Relaxed surfaces of Al2TiWFe4 (P4/mmm)

Miller indices refer to the conventional cell with roughly a = 4.1 Å, c = 5.8 Å. A slab's termination, or an adsorbate's site, needn't be the most stable one. Unless it was free, the lattice is the bulk crystal's, which may come from another functional.

A (100) slab (6 Al, 12 Fe, 3 Ti and 3 W atoms), relaxed in r2SCAN with the first 8 atoms held:
24
Lattice="4.0872 0 0 0 5.7756 0 0 0 24.9581" pbc="T T F"
Al 0 0 11.457
Fe 2.044 1.465 11.457
W 0 2.888 11.457
Fe 2.044 4.31 11.457
Ti 2.044 0 13.501
Fe 0 1.465 13.501
Al 2.044 2.888 13.501
Fe 0 4.31 13.501
Al 0 0 7.231
Fe 2.044 1.431 7.448
W 0 2.888 7.429
Fe 2.044 4.345 7.448
Ti 2.044 0 9.391
Fe 0 1.473 9.393
Al 2.044 2.888 9.416
Fe 0 4.302 9.393
Al 0 0 15.542
Fe 2.044 1.451 15.553
W 0 2.888 15.571
Fe 2.044 4.325 15.553
Fe 0 1.502 17.484
Fe 0 4.274 17.484
Ti 2.044 0 17.564
Al 2.044 2.888 17.686

A (001) slab (6 Al, 12 Fe, 3 Ti and 3 W atoms), relaxed in r2SCAN with the first 12 atoms held:
24
Lattice="4.0872 0 0 0 4.0872 0 0 0 30.6014" pbc="T T F"
Fe 2.044 0 11.68
Fe 0 2.044 11.68
Al 0 0 13.146
Ti 2.044 2.044 13.146
Fe 2.044 0 14.611
Fe 0 2.044 14.611
W 0 0 16.033
Al 2.044 2.044 16.033
Fe 2.044 0 17.456
Fe 0 2.044 17.456
Al 0 0 18.921
Ti 2.044 2.044 18.921
Al 0 0 7.361
Ti 2.044 2.044 7.378
Fe 2.044 0 8.803
Fe 0 2.044 8.803
W 0 0 10.277
Al 2.044 2.044 10.26
Fe 2.044 0 20.357
Fe 0 2.044 20.357
W 0 0 21.844
Al 2.044 2.044 21.788
Fe 2.044 0 23.099
Fe 0 2.044 23.099

A (112) slab (12 Al, 24 Fe, 6 Ti and 6 W atoms), relaxed in r2SCAN:
48
Lattice="5.7802 0 0 0 8.1712 0 0 0 24.9843" pbc="T T F"
Al 0 8.16 7.225
Al 0 4.088 7.315
Ti 2.89 4.048 7.402
W 2.89 0.027 7.453
Fe 1.395 2.005 7.479
Fe 4.386 2.005 7.479
Fe 1.417 6.159 7.482
Fe 4.363 6.159 7.482
Ti 0 2.032 9.416
Al 2.89 2.046 9.439
Fe 1.455 4.092 9.43
Fe 4.325 4.092 9.43
W 0 6.126 9.401
Al 2.89 6.115 9.428
Fe 1.455 8.156 9.401
Fe 4.325 8.156 9.401
Fe 1.447 2.05 11.494
Fe 4.333 2.05 11.494
Al 0 4.08 11.465
W 2.89 4.081 11.469
Fe 1.446 6.107 11.459
Fe 4.334 6.107 11.459
Al 0 8.162 11.476
Ti 2.89 8.163 11.473
Fe 1.444 0.006 13.525
Fe 4.336 0.006 13.525
W 0 2.033 13.515
Al 2.89 2.033 13.519
Fe 1.443 4.063 13.49
Fe 4.337 4.063 13.49
Ti 0 6.122 13.511
Al 2.89 6.122 13.509
Al 0 4.067 15.545
Fe 1.435 2.021 15.555
Fe 4.345 2.021 15.555
Ti 2.89 4.082 15.569
Fe 1.435 6.129 15.583
Fe 4.345 6.129 15.583
Al 0 8.17 15.557
W 2.89 8.159 15.583
Fe 1.496 4.109 17.505
Fe 4.285 4.109 17.505
W 0 6.086 17.532
Fe 1.473 8.125 17.502
Fe 4.307 8.125 17.502
Ti 0 2.066 17.582
Al 2.89 2.026 17.67
Al 2.89 6.125 17.759

A (113) slab (28 Al, 56 Fe, 14 Ti and 14 W atoms), relaxed in r2SCAN:
112
Lattice="5.7802 0 0 0 20.8358 0 0 0 25.9558" pbc="T T F"
Al 0 0.132 7.414
Ti 2.89 0.129 7.455
Fe 1.441 2.017 7.89
Fe 4.34 2.017 7.89
Al 0 4.035 8.019
Fe 1.422 12.492 7.966
Fe 4.359 12.492 7.966
Al 2.89 14.421 8.044
W 2.89 4.042 8.255
W 0 14.419 8.252
Fe 1.405 5.96 8.663
Fe 4.375 5.96 8.663
Fe 1.49 16.319 8.666
Fe 4.291 16.319 8.666
Al 0 8.012 8.891
Ti 0 18.341 8.911
Al 2.89 18.38 8.903
Ti 2.89 7.987 8.977
Fe 1.46 20.424 9.339
Fe 4.32 20.424 9.339
Fe 1.404 10.03 9.41
Fe 4.377 10.03 9.41
W 2.89 11.989 9.74
W 0 1.631 9.785
Al 2.89 1.6 9.808
Al 0 12.013 9.824
Fe 1.454 3.61 10.157
Fe 4.327 3.61 10.157
Fe 1.438 14.009 10.18
Fe 4.342 14.009 10.18
Ti 0 5.609 10.57
Al 2.89 5.62 10.596
Al 0 16.024 10.598
Ti 2.89 16.004 10.575
Fe 1.456 7.628 10.971
Fe 4.324 7.628 10.971
Fe 1.431 18.05 10.961
Fe 4.349 18.05 10.961
W 0 9.607 11.336
Al 2.89 9.618 11.347
Al 0 20.034 11.344
W 2.89 20.02 11.36
Fe 1.444 1.183 11.757
Fe 4.336 1.183 11.757
Fe 1.45 11.604 11.778
Fe 4.33 11.604 11.778
Al 0 3.215 12.194
Ti 2.89 3.212 12.19
Ti 0 13.617 12.185
Al 2.89 13.616 12.187
Fe 1.449 5.222 12.61
Fe 4.331 5.222 12.61
Fe 1.441 15.637 12.622
Fe 4.339 15.637 12.622
Al 0 7.208 12.978
W 2.89 7.208 12.978
W 0 17.626 12.978
Al 2.89 17.626 12.978
Fe 1.449 9.194 13.346
Fe 4.331 9.194 13.346
Fe 1.441 19.616 13.334
Fe 4.339 19.616 13.334
Ti 0 0.799 13.771
Al 2.89 0.801 13.769
Al 0 11.201 13.762
Ti 2.89 11.204 13.765
Fe 1.45 2.812 14.177
Fe 4.33 2.812 14.177
Fe 1.444 13.233 14.199
Fe 4.336 13.233 14.199
W 0 4.81 14.62
Al 2.89 4.798 14.609
Al 0 15.218 14.612
W 2.89 15.232 14.596
Fe 1.456 6.788 14.984
Fe 4.324 6.788 14.984
Fe 1.431 17.203 14.995
Fe 4.349 17.203 14.995
Ti 0 8.807 15.386
Al 2.89 8.796 15.36
Al 0 19.228 15.357
Ti 2.89 19.249 15.381
Fe 1.438 0.408 15.776
Fe 4.342 0.408 15.776
Fe 1.454 10.806 15.799
Fe 4.327 10.806 15.799
Al 0 2.403 16.132
Al 2.89 12.817 16.148
W 2.89 2.427 16.216
W 0 12.786 16.171
Fe 1.404 4.386 16.546
Fe 4.377 4.386 16.546
Fe 1.46 14.829 16.617
Fe 4.32 14.829 16.617
Ti 2.89 6.43 16.979
Ti 0 16.911 17.045
Al 0 6.404 17.065
Al 2.89 16.872 17.052
Fe 1.405 8.456 17.292
Fe 4.375 8.456 17.292
Fe 1.49 18.933 17.29
Fe 4.291 18.933 17.29
W 2.89 10.374 17.701
W 0 20.833 17.703
Al 0 10.382 17.936
Al 2.89 20.831 17.911
Fe 1.422 1.924 17.989
Fe 4.359 1.924 17.989
Fe 1.441 12.399 18.066
Fe 4.34 12.399 18.066
Al 0 14.284 18.542
Ti 2.89 14.288 18.5

A (111) slab (16 Al, 32 Fe, 8 Ti and 8 W atoms), relaxed in r2SCAN:
64
Lattice="5.7802 0 0 0 12.9167 0 0 0 25.0783" pbc="T T F"
Ti 2.89 12.748 7.469
Al 0 12.838 7.458
Fe 1.434 10.993 8.121
Fe 4.347 10.993 8.121
Fe 1.531 4.552 8.21
Fe 4.249 4.552 8.21
Al 0 8.998 8.514
Al 2.89 2.586 8.583
W 0 2.745 8.654
W 2.89 9.062 8.729
Fe 1.453 0.701 9.278
Fe 4.327 0.701 9.278
Fe 1.419 7.099 9.313
Fe 4.361 7.099 9.313
Al 0 5.19 9.994
Ti 2.89 5.18 9.992
Ti 0 11.611 9.966
Al 2.89 11.645 9.987
Fe 1.431 3.198 10.579
Fe 4.349 3.198 10.579
Fe 1.455 9.653 10.573
Fe 4.325 9.653 10.573
Al 0 1.278 11.232
W 2.89 1.298 11.232
W 0 7.738 11.195
Al 2.89 7.718 11.227
Fe 1.438 5.826 11.938
Fe 4.342 5.826 11.938
Fe 1.45 12.292 11.917
Fe 4.331 12.292 11.917
Ti 0 3.88 12.543
Al 2.89 3.877 12.545
Al 0 10.325 12.533
Ti 2.89 10.321 12.535
Fe 1.452 8.375 13.14
Fe 4.328 8.375 13.14
Fe 1.44 1.909 13.161
Fe 4.34 1.909 13.161
Al 2.89 0.007 13.846
W 0 12.904 13.846
Al 0 6.484 13.852
W 2.89 6.464 13.883
Fe 1.435 4.549 14.505
Fe 4.345 4.549 14.505
Fe 1.459 11.003 14.5
Fe 4.321 11.003 14.5
Al 0 2.556 15.091
Ti 2.89 2.591 15.113
Ti 0 9.021 15.086
Al 2.89 9.011 15.084
Fe 1.437 0.584 15.801
Fe 4.343 0.584 15.801
Fe 1.471 7.102 15.765
Fe 4.309 7.102 15.765
W 0 5.139 16.349
W 2.89 11.456 16.425
Al 0 11.616 16.496
Al 2.89 5.204 16.564
Fe 1.359 9.65 16.869
Fe 4.421 9.65 16.869
Fe 1.456 3.209 16.957
Fe 4.324 3.209 16.957
Al 2.89 1.364 17.62
Ti 0 1.454 17.609

A (103) slab (24 Al, 48 Fe, 12 Ti and 12 W atoms), relaxed in r2SCAN:
96
Lattice="8.1745 0 0 0 13.5539 0 0 0 25.1899" pbc="T T F"
Ti 2.014 7.96 7.543
W 8.167 1.225 7.596
Fe 4.087 1.291 7.876
Fe 6.104 10.497 7.945
Fe -0.001 3.583 8.015
Fe 2.047 10.469 7.986
Al 2.087 12.871 8.139
Al 6.089 12.877 8.132
Al 8.115 6.092 8.184
Al 4.144 6.215 8.31
Fe 2.037 1.711 8.692
Fe 6.13 1.712 8.696
Fe 0.073 8.537 8.722
Fe 4.042 8.597 8.742
Ti 2.024 4.282 9.008
Ti 6.141 4.255 9.041
W 8.157 11.069 9.03
W 4.096 11.06 9.059
Fe 4.089 0.005 9.535
Fe 8.172 0.01 9.528
Fe 2.053 6.758 9.541
Fe 6.137 6.765 9.564
Al 4.078 2.517 9.975
Al 2.038 9.241 10.02
Al 6.144 9.22 9.953
Al 0.004 2.444 10.069
Fe 0.012 4.904 10.412
Fe 4.078 4.949 10.424
Fe 2.043 11.701 10.409
Fe 6.131 11.701 10.406
W 4.101 7.404 10.843
W 8.168 7.38 10.823
Ti 2.043 0.574 10.888
Ti 6.131 0.574 10.887
Fe 8.17 9.863 11.249
Fe 2.051 3.084 11.295
Fe 6.122 3.084 11.294
Fe 4.093 9.866 11.259
Al 2.045 5.531 11.712
Al 6.132 5.533 11.696
Al 0 12.296 11.732
Al 4.089 12.303 11.743
Fe 2.042 7.989 12.137
Fe 6.137 8 12.13
Fe 0.002 1.22 12.197
Fe 4.087 1.242 12.182
W 0 3.688 12.611
W 4.087 3.696 12.579
Ti 2.045 10.472 12.606
Ti 6.132 10.465 12.584
Fe 0 6.142 13.008
Fe 4.089 6.163 12.993
Fe 2.05 12.937 13.06
Fe 6.129 12.948 13.053
Al 0.002 8.634 13.447
Al 2.045 1.85 13.493
Al 6.132 1.852 13.478
Al 4.087 8.641 13.458
Fe 2.035 4.299 13.896
Fe 6.138 4.299 13.895
Fe 0.006 11.071 13.931
Fe 4.083 11.074 13.941
Ti 2.044 6.81 14.303
Ti 6.13 6.809 14.302
W 0.014 13.534 14.347
W 4.081 0.004 14.367
Fe 8.165 2.435 14.766
Fe 4.1 2.48 14.778
Fe 2.044 9.236 14.784
Fe 6.13 9.236 14.781
Al 4.091 4.939 15.121
Al 8.166 4.866 15.215
Al 2.056 11.717 15.237
Al 6.125 11.696 15.17
Fe 2.05 0.618 15.626
Fe 6.14 0.626 15.649
Fe 0.002 7.379 15.654
Fe 4.085 7.373 15.662
Ti 2.054 3.128 16.149
W 0.009 9.877 16.131
Ti 6.112 3.101 16.182
W 4.07 9.869 16.16
Fe 8.13 12.34 16.448
Fe 2.043 5.672 16.494
Fe 6.124 5.673 16.498
Fe 4.16 12.4 16.468
Al 0.057 1.168 16.879
Al 4.027 1.292 17.006
Al 2.001 8.061 17.058
Al 6.174 8.067 17.051
Fe 4.086 3.8 17.175
Fe 2.017 10.441 17.245
Fe 6.134 10.468 17.204
Fe -0.001 6.092 17.314
W 4.08 6.159 17.594
Ti 6.102 12.977 17.647
